Relaxed structures from a DFT study of an O vacancy in a stack of amorphous HfO2 between W(110) electrodes

They can include metastable forms and reference structures, such as a clean host or a free molecule. Learned potentials proposed many of the starting structures, and made any amorphous part.

A periodic cell (Hf52O103W80), relaxed in r2SCAN:
235
Lattice="10.3903 0 0 -0.9665 10.9352 0 0.1414 0.2053 28.308" pbc="T T T"
W 2.555 1.901 0.123
W -0.116 2.682 0.131
W 4.911 3.955 0.096
W 7.369 5.952 0.108
W 7.062 8.723 0.054
W 4.455 9.454 0.139
W 1.785 10.136 0.114
W 7.87 0.526 0.173
W 5.172 1.223 0.182
W 6.122 4.991 2.248
W 3.469 5.7 2.23
W 0.804 6.38 2.172
W 8.564 7.043 2.244
W 5.874 7.726 2.244
W 0.54 9.108 2.196
W 3.955 0.225 2.333
W 1.288 0.903 2.288
W 9.015 1.575 2.294
W 6.389 2.29 2.309
W 3.726 2.967 2.297
W 1.046 3.64 2.273
W 8.788 4.317 2.286
W 3.206 8.402 2.263
W 8.311 9.762 2.254
W 5.637 10.465 2.313
W 7.83 0.568 4.527
W 5.164 1.247 4.54
W 2.5 1.939 4.527
W -0.142 2.607 4.53
W 7.58 3.298 4.533
W 4.93 3.98 4.519
W 2.264 4.671 4.48
W -0.388 5.339 4.493
W 7.338 6.027 4.474
W 4.686 6.7 4.481
W 2.008 7.405 4.48
W -0.639 8.078 4.47
W 7.092 8.765 4.481
W 4.432 9.441 4.503
W 1.761 10.135 4.514
W -0.877 10.813 4.52
W 8.804 4.311 6.72
W 3.472 5.695 6.739
W 0.828 6.389 6.701
W 8.525 7.05 6.671
W 5.877 7.71 6.699
W 3.199 8.416 6.721
W 8.3 9.805 6.742
W 5.649 10.487 6.716
W 3.932 0.244 6.758
W 1.299 0.915 6.795
W 9.022 1.601 6.798
W 6.404 2.261 6.81
W 3.728 2.948 6.769
W 1.099 3.624 6.758
W 6.151 4.973 6.789
W 0.576 9.108 6.75
W 9.612 7.958 8.831
W 4.521 9.475 8.826
W 4.943 3.994 8.941
W 2.328 4.756 8.873
W -0.421 5.337 8.853
W 7.355 5.942 8.903
W 4.644 6.814 8.915
W 7.075 8.777 8.876
W -0.815 10.854 8.942
W 5.134 1.235 8.988
W -0.045 2.719 8.991
W 2.051 7.409 9.001
W 1.781 10.13 8.971
W 7.834 0.515 9.076
W 2.59 1.92 9.165
W 7.692 3.231 9.211
O 5.72 5.607 10.297
O 8.244 8.487 10.613
O 1.848 8.701 10.669
O 1.144 2.414 10.83
O 3.959 1.705 10.929
O 8.04 0.435 11.158
O 7.628 2.997 11.244
Hf -0.14 8.89 11.283
O -0.592 10.946 11.349
Hf 9.515 1.823 11.523
Hf 0.479 5.194 11.54
Hf 3.847 9.044 11.501
Hf 6.002 1.636 11.713
Hf 6.975 9.444 11.998
Hf 2.253 0.996 12.068
O 2.371 5.322 12.117
O -0.083 7.021 12.196
O 5.631 7.903 12.178
Hf 5.653 5.887 12.306
O 5.105 10.476 12.346
O 2.579 10.396 12.393
O 5.57 3.746 12.544
O 9.731 3.715 12.504
O 8.951 8.903 13.04
O 3.072 7.935 13.082
O 7.421 5.86 13.251
O 7.456 1.755 13.386
O 2.363 2.547 13.375
Hf 7.614 3.742 13.395
O 4.943 1.454 13.729
O 10.218 1.524 13.651
O 0.636 10.513 13.777
O 0.446 5.388 13.899
Hf 2.413 6.167 13.92
O 7.089 10.182 13.883
O 4.494 5.59 14.011
Hf 9.544 7.159 14.118
Hf 2.276 9.44 14.205
Hf 0.573 3.368 14.33
Hf 4.161 3.186 14.374
Hf 9.091 10.555 14.468
Hf 6.517 0.402 14.593
O 1.051 7.739 14.622
O 6.18 3.631 15.028
O 8.873 3.929 14.954
O 2.407 4.37 15.094
O 4.128 9.907 15.1
O 8.993 8.708 15.544
O 3.347 7.106 15.815
Hf 5.308 6.045 15.893
O 6.036 7.928 15.862
O 8.615 0.189 16.023
O 3.363 2.048 16.043
O 0.791 0.432 16.249
O 9.909 6.387 16.151
O 1.859 9.45 16.281
O 6.309 1.283 16.493
O 0.413 3.398 16.46
O 4.467 4.308 16.646
Hf 9.172 4.681 16.781
Hf 4.139 8.763 16.808
O 7.041 5.228 16.885
Hf 1.203 7.485 16.852
Hf 7.512 9.024 16.89
Hf 2.628 0.523 17.145
Hf 6.218 3.216 17.088
Hf 2.485 3.858 17.207
Hf 9.722 1.193 17.378
O 8.367 2.819 17.588
O 1.869 5.752 17.728
O 5.733 9.633 17.748
O 3.384 10.515 17.844
O 4.989 6.678 17.922
O 1.847 2.165 18.165
O 7.779 7.586 18.212
O 0.211 8.091 18.399
O 2.806 8.099 18.37
O 8.3 10.358 18.355
Hf 6.051 0.497 18.466
O 5.094 2.269 18.572
O 8.908 5.249 18.821
Hf 6.651 5.989 18.944
O 3.397 4.254 19.07
O 1.218 10.925 19.175
O 6.684 3.978 19.273
O 9.872 1.57 19.442
Hf 3.314 6.305 19.422
Hf 9.308 7.307 19.621
O 7.435 1.059 19.831
Hf 8.761 3.354 19.787
Hf 2.675 9.635 19.757
O 0.521 3.7 19.941
Hf 1.545 1.822 20.178
O 4.22 10.821 20.245
Hf 4.792 3.529 20.353
O 5.117 5.745 20.382
Hf 8.139 10.743 20.387
O 7.44 6.863 20.679
O 3.994 8.1 20.675
O 9.134 8.993 20.707
O 3.403 2.038 20.963
O 2.249 5.884 21.005
O -0.327 6.396 21.195
O 6.506 9.653 21.302
O 0.574 0.337 21.404
O 8.918 4.202 21.502
O 1.69 9.377 21.517
Hf 6.463 0.639 21.734
O 6.178 2.618 21.673
Hf 0.803 4.766 21.664
Hf 5.713 7.729 21.658
O 8.534 1.099 22.109
O 1.283 2.74 22.242
O 4.168 4.022 22.356
Hf -0.205 9.315 22.43
Hf 8.509 5.884 22.696
O 4.659 0.278 22.764
O 6.437 6.143 22.92
Hf 10.264 1.399 23.1
Hf 3.418 2.186 23.132
Hf 3.065 9.336 23.112
O 9.304 7.718 23.225
O 4.813 8.458 23.329
Hf 5.924 4.11 23.406
O -0.003 5.254 23.598
O 7.881 4.08 23.741
O 9.127 10.434 23.761
O 1.137 8.815 23.941
O 2.022 0.952 24.106
O 5.248 2.329 24.279
O 10.125 2.553 24.707
O 2.796 3.498 24.724
O 2.116 6.468 24.817
Hf 0.226 7.066 24.82
O 3.13 9.742 25.032
O 6.341 10.945 24.96
O 8.612 6.14 25.057
O 5.442 4.89 25.18
O 6.93 8.438 25.309
Hf 9.111 4.162 25.441
Hf 3.464 5.345 25.672
Hf 5.028 9.229 25.702
Hf 1.085 10.181 25.683
Hf 6.367 1.576 25.809
Hf 6.687 6.497 25.82
Hf 8.155 10.073 25.779
Hf 1.502 2.366 25.858
O -0.533 8.807 25.9
O 4.686 7.164 25.988
O 0.387 0.412 26.165
O 7.635 3.071 26.165
O 2.837 0.919 26.694
O 0.464 4.197 26.666
O 4.422 11.034 26.796
O 0.486 6.934 27
W -0.565 8.374 28.13
W 4.749 6.985 28.224
W 7.721 3.44 28.252
W 2.482 4.746 28.293
W -0.281 5.512 28.28
W 2.141 7.565 28.282
W -0.793 11.132 28.278

A periodic cell (Hf52O103W80, net moment 1 μB), relaxed in r2SCAN:
235
Lattice="10.3903 0 0 -0.9665 10.9352 0 0.1414 0.2053 28.308" pbc="T T T"
W 7.88 0.458 0.126
W 2.552 1.853 0.118
W -0.116 2.636 0.116
W 4.909 3.908 0.079
W 7.37 5.874 0.116
W 4.43 9.411 0.145
W 1.787 10.093 0.095
W 5.162 1.182 0.164
W 6.107 4.934 2.233
W 3.453 5.651 2.218
W 0.796 6.328 2.159
W 8.551 7.005 2.226
W 5.868 7.67 2.215
W 0.527 9.06 2.181
W 8.288 9.708 2.233
W 3.941 0.174 2.323
W 1.277 0.851 2.279
W 9.006 1.518 2.273
W 6.382 2.225 2.282
W 3.715 2.918 2.285
W 1.036 3.589 2.258
W 8.779 4.258 2.275
W 3.189 8.351 2.252
W 5.635 10.401 2.289
W 7.812 0.509 4.511
W 5.149 1.19 4.525
W 2.483 1.884 4.515
W -0.159 2.547 4.518
W 7.56 3.238 4.512
W 4.911 3.924 4.499
W 2.243 4.619 4.469
W -0.407 5.286 4.474
W 7.317 5.975 4.458
W 4.666 6.649 4.468
W 1.988 7.355 4.472
W -0.658 8.025 4.458
W 7.072 8.71 4.467
W 4.414 9.387 4.489
W 1.743 10.084 4.507
W -0.894 10.754 4.508
W 1.075 3.558 6.734
W 8.776 4.252 6.69
W 3.439 5.642 6.734
W 0.803 6.339 6.694
W 8.5 7.002 6.657
W 5.852 7.661 6.681
W 3.171 8.365 6.717
W 8.275 9.746 6.736
W 5.624 10.429 6.709
W 3.91 0.19 6.751
W 1.282 0.857 6.793
W 9 1.539 6.79
W 6.384 2.199 6.8
W 3.704 2.892 6.751
W 6.127 4.918 6.763
W 0.553 9.051 6.758
W 9.921 5.27 8.787
W 4.478 9.417 8.825
W 4.891 3.92 8.915
W 2.287 4.699 8.877
W 7.316 5.89 8.864
W 4.594 6.762 8.9
W 9.59 7.892 8.86
W 7.045 8.713 8.87
W 5.102 1.174 8.994
W -0.076 2.659 8.974
W 1.757 10.059 8.977
W -0.828 10.779 8.955
W 7.799 0.453 9.079
W 2.013 7.343 9.055
W 2.559 1.888 9.194
W 7.668 3.173 9.197
O 5.668 5.489 10.19
O 8.203 8.44 10.613
O 1.796 8.767 10.715
O 1.127 2.308 10.816
O 3.897 1.621 10.922
O 8.062 0.381 11.121
O 7.587 2.984 11.204
O -0.642 10.853 11.264
Hf 0.408 5.248 11.429
Hf -0.206 8.807 11.358
Hf 9.47 1.812 11.521
Hf 3.803 9.058 11.554
Hf 5.948 1.667 11.765
Hf 6.933 9.413 12.022
Hf 2.156 0.936 12.193
Hf 5.488 5.825 12.188
O 5.548 7.895 12.178
O 5.108 10.485 12.325
O -0.03 6.948 12.383
O 9.746 3.836 12.505
O 2.633 10.44 12.538
O 5.403 3.686 12.55
O 1.893 4.905 12.688
O 7.312 5.683 12.671
O 8.824 8.859 13.043
O 2.941 7.854 13.066
O 7.503 1.796 13.309
O 0.074 1.497 13.407
Hf 7.69 3.807 13.412
O 2.499 2.419 13.502
O 0.578 10.275 13.662
O 5.055 1.501 13.828
O 7.117 10.258 13.876
O 4.526 5.668 14.061
Hf 0.697 3.453 14.237
Hf 2.356 6.21 14.17
Hf 9.46 7.272 14.268
Hf 2.31 9.392 14.296
Hf 4.251 3.279 14.403
Hf 9.101 10.63 14.441
Hf 6.565 0.455 14.646
O 0.213 5.465 14.727
O 1.025 7.735 14.816
O 9.003 3.464 14.919
O 6.333 3.839 15.028
O 2.501 4.363 15.14
O 8.073 6.112 15.139
O 4.194 9.922 15.137
O 9.13 8.853 15.618
Hf 5.813 6.025 15.779
O 3.256 7.328 15.807
O 6.15 8.042 15.859
O 8.705 0.322 15.998
O 0.871 0.654 16.083
O 3.508 2.131 16.152
O 1.725 9.609 16.289
Hf 9.222 4.854 16.421
O 6.378 1.368 16.512
O 0.501 3.469 16.475
O 4.609 4.416 16.582
Hf 4.375 8.705 16.831
Hf 1.366 7.637 16.962
Hf 7.65 9.181 16.961
Hf 2.674 0.59 17.125
O 7.128 5.183 17.122
Hf 6.288 3.282 17.162
Hf 2.57 3.895 17.199
Hf 9.846 1.45 17.278
O 8.454 3.004 17.551
O 2.002 5.826 17.721
O 5.159 6.753 17.82
O 5.879 9.722 17.803
O 3.428 10.508 17.79
O 1.848 2.223 18.148
O 7.898 7.713 18.264
O 8.527 10.51 18.293
O 3.047 8.129 18.431
Hf 6.032 0.532 18.455
O 5.218 2.369 18.648
O 0.527 8.237 18.645
O 9.14 5.417 18.688
Hf 6.744 6.102 18.983
O 3.532 4.288 19.066
O 1.296 11.034 19.172
O 9.909 1.736 19.408
Hf 3.368 6.285 19.398
O 6.83 4.098 19.455
Hf 8.997 3.621 19.636
Hf 9.465 7.363 19.616
O 7.443 0.937 19.814
Hf 2.648 9.668 19.752
O 0.722 3.836 19.925
Hf 1.612 1.902 20.168
O 4.189 10.859 20.217
Hf 8.203 10.844 20.306
Hf 4.914 3.59 20.415
O 5.169 5.95 20.377
O 9.14 9.065 20.679
O 7.576 6.862 20.753
O 3.463 2.117 20.976
O 2.354 5.943 21.009
O 3.938 8.298 21.075
O -0.193 6.53 21.247
O 6.555 9.644 21.339
O 0.602 0.418 21.367
O 9.096 4.291 21.461
O 1.645 9.456 21.497
Hf 6.49 0.583 21.704
O 6.177 2.567 21.728
Hf 0.893 4.84 21.695
Hf 5.779 7.772 21.759
O 8.553 1.122 22.088
O 1.324 2.8 22.242
O 4.266 4.083 22.383
Hf -0.218 9.345 22.398
O 4.682 0.211 22.747
Hf 8.548 5.928 22.656
Hf 10.264 1.486 23.026
O 6.484 6.139 22.96
Hf 3.117 9.238 22.996
Hf 3.499 2.177 23.124
O 9.249 7.781 23.256
Hf 6.001 4.084 23.458
O 4.975 8.489 23.5
O 0.034 5.307 23.617
O 7.973 4.083 23.685
O 9.173 10.523 23.751
O 1.158 8.798 23.871
O 2.101 0.976 24.114
O 5.291 2.299 24.303
O 10.174 2.549 24.708
O 2.843 3.51 24.706
O 2.147 6.494 24.83
Hf 0.24 7.093 24.815
O 6.352 10.877 24.876
O 3.14 9.678 24.977
O 8.628 6.15 25.085
O 5.484 4.868 25.213
Hf 9.151 4.169 25.418
Hf 1.145 10.18 25.61
Hf 3.493 5.349 25.657
Hf 5.007 9.219 25.653
Hf 8.217 10.169 25.669
Hf 6.441 1.522 25.811
Hf 1.564 2.359 25.832
O 7.031 8.501 25.802
Hf 6.724 6.461 25.882
O -0.498 8.831 25.869
O 4.727 7.144 26.002
O 7.644 3.094 26.113
O 0.444 0.411 26.171
O 2.875 0.88 26.692
O 0.499 4.171 26.678
O 4.461 10.982 26.77
O 0.473 6.907 26.988
W 7.728 3.378 28.219
W 4.734 6.932 28.229
W -0.544 8.331 28.153
W 2.474 4.693 28.263
W -0.279 5.471 28.276
W 2.137 7.526 28.263
W 7.197 8.849 28.266
W -0.784 11.081 28.264

A periodic cell (Hf52O103W80), relaxed in r2SCAN:
235
Lattice="10.3903 0 0 -0.9665 10.9352 0 0.1414 0.2053 28.308" pbc="T T T"
W 7.886 0.459 0.131
W 2.563 1.858 0.118
W -0.106 2.64 0.124
W 4.92 3.913 0.077
W 7.38 5.876 0.115
W 4.435 9.416 0.147
W 1.795 10.1 0.094
W 5.173 1.187 0.166
W 6.12 4.939 2.235
W 3.465 5.655 2.219
W 0.806 6.333 2.161
W 8.562 7.01 2.225
W 5.879 7.676 2.212
W 0.537 9.066 2.179
W 8.299 9.713 2.233
W 3.952 0.181 2.322
W 1.288 0.856 2.279
W 9.018 1.527 2.277
W 6.394 2.233 2.283
W 3.726 2.924 2.285
W 1.048 3.595 2.261
W 8.791 4.265 2.279
W 3.199 8.356 2.251
W 5.648 10.407 2.288
W 7.826 0.517 4.508
W 5.163 1.198 4.521
W 2.493 1.892 4.516
W -0.146 2.553 4.518
W 7.577 3.247 4.519
W 4.926 3.928 4.5
W 2.255 4.625 4.47
W -0.392 5.291 4.481
W 7.332 5.98 4.457
W 4.68 6.653 4.465
W 1.998 7.36 4.468
W -0.646 8.03 4.456
W 7.088 8.714 4.465
W 4.429 9.393 4.485
W 1.755 10.09 4.503
W -0.881 10.762 4.506
W 3.92 0.198 6.746
W 3.718 2.896 6.746
W 8.802 4.261 6.704
W 3.458 5.649 6.721
W 0.814 6.343 6.699
W 8.52 6.998 6.663
W 5.868 7.663 6.677
W 3.184 8.374 6.702
W 0.564 9.062 6.749
W 8.287 9.756 6.731
W 5.637 10.437 6.698
W 1.291 0.866 6.791
W 9.015 1.549 6.794
W 6.4 2.202 6.799
W 1.09 3.572 6.75
W 6.149 4.92 6.762
W 9.601 7.908 8.838
W 4.489 9.427 8.803
W 4.909 3.922 8.898
W 2.301 4.698 8.859
W -0.416 5.285 8.861
W 7.352 5.887 8.867
W 4.614 6.778 8.871
W 7.055 8.73 8.855
W 5.113 1.175 8.986
W -0.064 2.668 8.993
W 2.031 7.365 9.013
W 1.765 10.07 8.971
W -0.821 10.793 8.956
W 7.809 0.448 9.091
W 2.57 1.874 9.188
W 7.692 3.18 9.203
O 5.659 5.499 10.157
O 8.215 8.424 10.593
O 1.801 8.735 10.688
O 1.121 2.32 10.823
O 3.941 1.649 10.862
O 8.058 0.37 11.125
O 7.582 2.969 11.173
Hf -0.211 8.799 11.344
O -0.647 10.851 11.254
Hf 3.806 9.066 11.531
Hf 9.44 1.825 11.568
Hf 0.509 5.194 11.602
Hf 5.96 1.683 11.778
Hf 6.924 9.366 11.999
O 5.547 7.851 12.112
Hf 2.1 0.923 12.174
O 2.391 5.283 12.221
Hf 5.448 5.755 12.169
O 0.003 6.982 12.321
O 5.102 10.464 12.29
O 5.345 3.64 12.524
O 2.6 10.46 12.477
O 9.763 3.729 12.556
O 7.275 5.6 12.591
O 8.835 8.82 13.05
O 3.051 7.934 13.103
O 7.523 1.846 13.331
O 0.068 1.413 13.415
O 2.448 2.468 13.426
Hf 7.732 3.878 13.578
O 0.574 10.262 13.68
O 5.051 1.452 13.797
O 7.09 10.235 13.831
Hf 2.449 6.156 14.029
O 0.483 5.322 14.121
O 4.546 5.606 14.065
Hf 9.592 7.166 14.283
Hf 2.325 9.423 14.264
Hf 4.219 3.208 14.366
Hf 0.666 3.306 14.421
Hf 9.062 10.527 14.419
Hf 6.592 0.467 14.658
O 1.145 7.687 14.767
O 8.304 5.783 14.913
O 9.064 3.34 15.065
O 6.261 3.753 15.067
O 2.513 4.338 15.127
O 4.205 9.947 15.142
O 9.102 8.795 15.622
Hf 5.417 6.103 15.913
O 3.429 7.164 15.854
O 6.099 8.012 15.911
O 8.618 0.235 15.953
O 0.806 0.705 16.117
O 3.482 2.07 16.067
O 1.848 9.536 16.296
O 6.388 1.384 16.533
Hf 9.152 4.893 16.537
O 0.516 3.614 16.573
O 4.531 4.408 16.708
Hf 1.261 7.512 16.906
Hf 4.219 8.803 16.872
Hf 7.569 9.102 16.935
Hf 2.646 0.602 17.118
O 7.021 5.296 17.056
Hf 6.261 3.319 17.166
Hf 9.682 1.377 17.257
Hf 2.548 3.971 17.26
O 8.379 2.988 17.618
O 2.015 5.869 17.832
O 5.8 9.718 17.791
O 3.407 10.603 17.838
O 5.048 6.796 17.972
O 2.01 2.266 18.195
O 7.817 7.714 18.308
O 8.384 10.513 18.278
Hf 6.067 0.57 18.469
O 0.335 8.208 18.464
O 2.96 8.209 18.521
O 5.184 2.377 18.646
O 9.036 5.39 18.724
Hf 6.691 6.106 19.014
O 3.509 4.359 19.154
O 1.221 11.011 19.164
O 9.934 1.709 19.362
O 6.768 4.108 19.436
Hf 3.365 6.379 19.498
Hf 9.415 7.35 19.605
Hf 8.951 3.57 19.669
O 7.463 1.022 19.842
Hf 2.663 9.763 19.787
O 0.671 3.828 19.934
Hf 1.602 1.908 20.16
O 4.24 10.897 20.241
Hf 8.2 10.847 20.316
Hf 4.88 3.584 20.416
O 5.168 5.978 20.47
O 9.15 9.07 20.662
O 7.559 6.873 20.785
O 3.459 2.085 20.984
O 2.34 5.97 21.106
O 3.941 8.31 21.096
O -0.214 6.519 21.231
O 6.568 9.672 21.342
O 0.595 0.417 21.372
O 9.045 4.287 21.473
O 1.646 9.471 21.509
Hf 6.508 0.615 21.738
Hf 0.875 4.845 21.702
O 6.185 2.594 21.753
Hf 5.787 7.781 21.778
O 8.57 1.142 22.102
O 1.329 2.802 22.243
O 4.24 4.067 22.398
Hf -0.22 9.344 22.391
Hf 8.535 5.933 22.661
O 4.681 0.215 22.761
Hf 10.287 1.483 23.041
O 6.479 6.161 23.007
Hf 3.118 9.241 23.009
Hf 3.493 2.176 23.126
O 9.252 7.781 23.253
Hf 5.987 4.093 23.457
O 4.98 8.508 23.517
O 0.023 5.306 23.619
O 7.956 4.095 23.712
O 9.171 10.514 23.754
O 1.155 8.803 23.874
O 2.083 0.977 24.115
O 5.289 2.304 24.309
O 10.175 2.558 24.713
O 2.838 3.51 24.718
O 2.143 6.496 24.834
Hf 0.239 7.096 24.814
O 6.353 10.886 24.875
O 3.135 9.679 24.99
O 8.635 6.162 25.097
O 5.477 4.858 25.229
Hf 9.151 4.177 25.422
Hf 1.141 10.183 25.609
Hf 3.488 5.348 25.659
Hf 5.008 9.222 25.656
Hf 8.216 10.168 25.667
Hf 6.439 1.531 25.81
Hf 1.56 2.364 25.839
O 7.031 8.503 25.8
Hf 6.72 6.459 25.875
O -0.498 8.833 25.874
O 4.727 7.146 26.003
O 7.665 3.077 26.128
O 0.441 0.414 26.174
O 2.875 0.883 26.691
O 0.503 4.177 26.683
O 4.465 10.987 26.774
O 0.481 6.913 26.993
W 7.736 3.384 28.226
W 4.743 6.937 28.23
W -0.537 8.336 28.154
W 2.482 4.698 28.268
W -0.27 5.476 28.279
W 2.146 7.529 28.265
W 7.204 8.853 28.266
W -0.779 11.087 28.266

A periodic cell (Hf52O103W80), relaxed in r2SCAN:
235
Lattice="10.3903 0 0 -0.9665 10.9352 0 0.1414 0.2053 28.308" pbc="T T T"
W 7.892 0.47 0.114
W 2.561 1.865 0.108
W -0.107 2.643 0.111
W 4.925 3.918 0.076
W 7.386 5.886 0.104
W 1.797 10.106 0.09
W 5.171 1.193 0.17
W 4.442 9.422 0.153
W 6.127 4.942 2.228
W 3.473 5.658 2.216
W 0.814 6.336 2.157
W 8.57 7.008 2.218
W 5.888 7.679 2.21
W 3.206 8.358 2.249
W 0.546 9.066 2.176
W 8.307 9.716 2.226
W 3.958 0.183 2.321
W 1.296 0.859 2.272
W 9.024 1.526 2.269
W 6.401 2.232 2.279
W 3.732 2.925 2.282
W 1.054 3.596 2.254
W 8.798 4.265 2.269
W 5.653 10.41 2.291
W 7.835 0.514 4.505
W 5.171 1.195 4.521
W 2.507 1.887 4.511
W -0.135 2.553 4.51
W 7.582 3.245 4.507
W 4.936 3.929 4.495
W 2.268 4.623 4.465
W -0.384 5.291 4.468
W 7.34 5.98 4.45
W 4.688 6.655 4.464
W 2.013 7.358 4.468
W -0.633 8.03 4.451
W 7.095 8.715 4.46
W 4.438 9.391 4.485
W 1.767 10.086 4.503
W -0.869 10.759 4.501
W 8.526 7.004 6.641
W 3.941 0.19 6.746
W 3.734 2.896 6.749
W 1.106 3.561 6.724
W 8.802 4.256 6.683
W 3.469 5.643 6.734
W 0.835 6.339 6.686
W 5.88 7.664 6.674
W 3.203 8.365 6.724
W 0.583 9.053 6.75
W 8.304 9.751 6.721
W 5.65 10.431 6.702
W 1.313 0.858 6.784
W 9.029 1.541 6.776
W 6.412 2.206 6.79
W 6.153 4.924 6.762
W 9.947 5.268 8.776
W 9.617 7.89 8.83
W 7.07 8.714 8.845
W 4.509 9.417 8.828
W -0.038 2.663 8.948
W 4.93 3.93 8.921
W 2.332 4.708 8.879
W 7.348 5.887 8.86
W 4.632 6.755 8.924
W -0.809 10.781 8.938
W 5.143 1.184 8.98
W 1.795 10.066 8.979
W 7.828 0.457 9.063
W 2.045 7.337 9.054
W 2.601 1.87 9.171
W 7.696 3.174 9.179
O 5.751 5.498 10.234
O 8.209 8.383 10.579
O 1.804 8.727 10.716
O 1.18 2.325 10.788
O 4.003 1.618 10.904
O 8.056 0.392 11.133
O 7.645 2.969 11.235
O -0.631 10.858 11.231
Hf -0.202 8.811 11.306
Hf 9.521 1.802 11.444
Hf 0.505 5.266 11.384
Hf 3.785 8.96 11.555
Hf 6.029 1.572 11.759
Hf 6.906 9.361 11.955
Hf 2.191 0.919 12.127
Hf 5.421 5.731 12.215
O 5.558 7.804 12.168
O 5.091 10.392 12.19
O -0.048 6.941 12.33
O 9.783 3.867 12.439
O 2.636 10.412 12.515
O 5.544 3.677 12.594
O 1.927 4.957 12.738
O 8.828 8.865 12.964
O 2.928 7.865 13.186
O 7.174 5.782 13.262
O 0.117 1.526 13.354
O 7.568 1.714 13.373
O 2.56 2.429 13.404
Hf 7.749 3.684 13.382
O 0.556 10.305 13.641
O 5.169 1.414 13.777
O 7.038 10.142 13.849
Hf 0.758 3.448 14.107
O 4.524 5.741 14.099
Hf 9.518 7.288 14.194
Hf 2.394 6.197 14.31
Hf 2.291 9.46 14.297
Hf 9.03 10.638 14.339
Hf 4.235 3.043 14.541
O 0.28 5.462 14.685
Hf 6.621 0.401 14.759
O 0.994 7.75 14.849
O 9.083 3.545 14.88
O 6.417 3.856 15.094
O 2.484 4.268 15.148
O 4.21 9.844 15.125
Hf 6.319 5.982 15.243
O 9.06 8.898 15.452
O 8.391 6.237 15.561
O 8.661 0.476 15.808
O 3.519 1.57 15.796
O 6.212 7.887 15.912
O 3.164 7.228 16.103
O 0.808 0.578 16.157
O 1.667 9.592 16.302
O 0.56 3.225 16.424
Hf 9.593 4.817 16.495
O 6.342 1.467 16.556
O 4.371 3.86 16.563
Hf 4.539 8.597 16.787
Hf 1.252 7.753 17.047
Hf 2.607 0.528 17.1
Hf 9.726 1.487 17.145
Hf 7.871 9.06 17.059
O 6.423 5.447 17.171
O 1.071 5.686 17.221
Hf 6.21 3.39 17.269
Hf 2.448 4.057 17.256
O 6.015 9.916 17.43
O 8.459 3.193 17.467
O -0.515 8.124 17.83
O 3.454 10.212 17.885
O 2.175 2.312 18.189
O 8.494 10.582 18.227
Hf 5.992 0.495 18.388
O 4.803 7.365 18.491
O 9.006 5.468 18.586
O 7.493 7.837 18.555
O 5.138 2.33 18.713
O 2.123 7.945 18.92
O 3.475 4.715 19.022
Hf 6.433 6.223 19.03
O 1.225 11.009 19.183
O 9.888 1.807 19.306
O 6.719 4.146 19.37
Hf 8.926 3.689 19.581
Hf 9.258 7.34 19.624
O 7.428 0.923 19.721
O 0.691 3.91 19.846
Hf 2.614 9.763 19.831
Hf 3.351 6.557 19.917
Hf 1.552 1.956 20.125
O 4.221 10.871 20.231
Hf 8.203 10.89 20.254
Hf 4.827 3.588 20.404
O 9.201 9.112 20.593
O 5.171 5.939 20.667
O 7.579 6.833 20.838
O 3.397 2.155 20.954
O -0.137 6.556 21.124
O 3.911 8.282 21.143
O 0.561 0.455 21.325
O 9.016 4.347 21.403
O 6.583 9.671 21.361
O 2.421 5.871 21.469
O 6.16 2.615 21.631
O 1.644 9.568 21.57
Hf 6.493 0.636 21.668
Hf 0.82 4.832 21.722
Hf 5.819 7.822 21.865
O 8.536 1.183 22.011
O 1.239 2.812 22.183
O 4.251 4.034 22.41
Hf -0.241 9.375 22.395
O 4.687 0.259 22.748
Hf 8.515 5.941 22.668
Hf 10.232 1.496 23.012
Hf 3.497 2.175 23.146
O 6.496 6.241 23.101
Hf 3.099 9.299 23.066
O 9.253 7.787 23.203
Hf 5.971 4.105 23.473
O 4.962 8.556 23.535
O 0.001 5.317 23.59
O 7.947 4.099 23.663
O 9.117 10.531 23.715
O 1.133 8.822 23.884
O 2.06 0.988 24.079
O 5.313 2.311 24.278
O 10.143 2.566 24.683
O 2.835 3.501 24.704
Hf 0.225 7.113 24.816
O 2.116 6.503 24.855
O 6.345 10.899 24.877
O 3.124 9.714 25.01
O 8.627 6.168 25.071
O 5.461 4.866 25.224
Hf 9.132 4.187 25.42
Hf 1.119 10.183 25.645
Hf 3.471 5.358 25.669
Hf 5.01 9.235 25.693
Hf 8.191 10.196 25.69
Hf 6.447 1.534 25.826
Hf 1.534 2.367 25.827
O 7.018 8.511 25.768
Hf 6.709 6.476 25.864
O -0.523 8.843 25.859
O 4.713 7.154 25.992
O 7.624 3.126 26.107
O 0.432 0.431 26.151
O 0.472 4.165 26.65
O 2.866 0.906 26.672
O 4.449 11.004 26.778
O 0.464 6.922 26.98
W 7.736 3.387 28.22
W 4.749 6.94 28.229
W -0.541 8.341 28.151
W 2.495 4.713 28.275
W -0.261 5.475 28.269
W 2.147 7.529 28.259
W 7.207 8.861 28.27
W -0.773 11.087 28.264
